Relaxed structures: In0.1875Al0.25Ga0.5625As/GaAs0.8125P0.1875 on GaAs(001)

Each layer is strained to the substrate's lattice, and an alloy is one quasirandom cell.

A superlattice of the two layers (Al7As44Ga36In5P4), relaxed in r2SCAN:
96
Lattice="7.9917 0 0 0 7.9917 0 0 0 34.1632" pbc="T T T"
Ga 4.011 4.017 0.675
Ga 7.963 3.978 0.727
Al 4.017 7.957 0.722
In 7.959 0.013 0.756
As 2.015 3.919 2.07
As 2.1 0.094 2.194
As 5.96 4.001 2.166
As 5.877 7.978 2.3
Ga 2.049 2.045 3.63
Al 5.954 2.032 3.634
In 2.03 5.963 3.652
Al 5.954 5.953 3.658
As 0.006 2.094 4.987
As 4.001 2.017 5.122
As 7.894 5.896 5.099
As 4.086 5.992 5.214
Ga 4.006 0.026 6.586
In 7.98 0.028 6.559
Ga 4.004 3.983 6.571
Ga 7.981 3.968 6.558
As 2.009 3.992 7.972
As 5.983 3.985 7.987
As 2.084 0.003 8.082
As 5.904 0.011 8.102
Ga 2.037 2.034 9.445
Ga 5.961 2.037 9.438
Ga 2.036 5.957 9.445
Al 5.963 5.958 9.442
As 7.982 2.082 10.78
As 0 5.899 10.799
As 4.013 2.015 10.901
As 4.003 5.976 10.923
Al 4.015 0.015 12.319
In 7.97 0.007 12.312
Ga 4.01 3.98 12.343
Ga 7.978 3.976 12.295
As 1.985 3.908 13.7
As 2.093 0.101 13.778
As 6.007 3.994 13.78
As 5.895 7.987 13.868
Ga 2.008 2.025 15.247
Al 5.989 2.015 15.236
In 2.013 5.978 15.244
Al 5.981 5.972 15.24
As 4.003 2.025 16.672
As 7.99 2.001 16.663
As 7.897 5.994 16.731
As 4.095 5.975 16.764
Ga 4.013 0.025 18.099
Ga 7.98 0.009 18.11
Ga 4.011 3.978 18.141
Ga 7.979 3.989 18.114
As 5.991 0.016 19.536
As 1.996 4.003 19.516
As 2.005 7.986 19.5
As 5.999 3.983 19.551
Ga 1.994 1.995 20.907
Ga 6 1.996 20.95
Ga 2.038 5.997 20.94
Ga 5.955 5.997 20.945
As 0.011 1.995 22.341
As 3.987 1.997 22.316
As 0.003 5.996 22.323
P 3.995 5.995 22.3
Ga 0.003 4.001 23.74
Ga 3.993 4.044 23.668
Ga 3.993 7.943 23.669
Ga 0.003 7.986 23.741
As 2.023 4.005 25.116
As 5.968 4.003 25.112
As 2.022 7.982 25.113
As 5.97 7.983 25.109
Ga 2.052 1.995 26.516
Ga 5.939 1.995 26.517
Ga 2.045 5.996 26.527
Ga 5.946 5.995 26.527
As 0.001 1.996 27.888
P 3.994 1.99 27.879
As 0.002 5.994 27.884
P 3.993 6.001 27.876
Ga 3.992 3.998 29.173
Ga 3.992 7.988 29.21
Ga 0.003 4.005 29.293
Ga 0.002 7.981 29.296
As 2.043 4.005 30.644
As 5.947 4.013 30.626
As 2.023 7.98 30.675
As 5.967 7.973 30.659
Ga 5.959 2.013 32.007
Ga 2.029 2.011 32.051
Ga 2.069 5.978 32.096
Ga 5.92 5.978 32.087
As 7.967 2.081 33.375
As 7.986 5.907 33.412
As 4.019 1.982 33.475
P 3.998 5.997 33.507
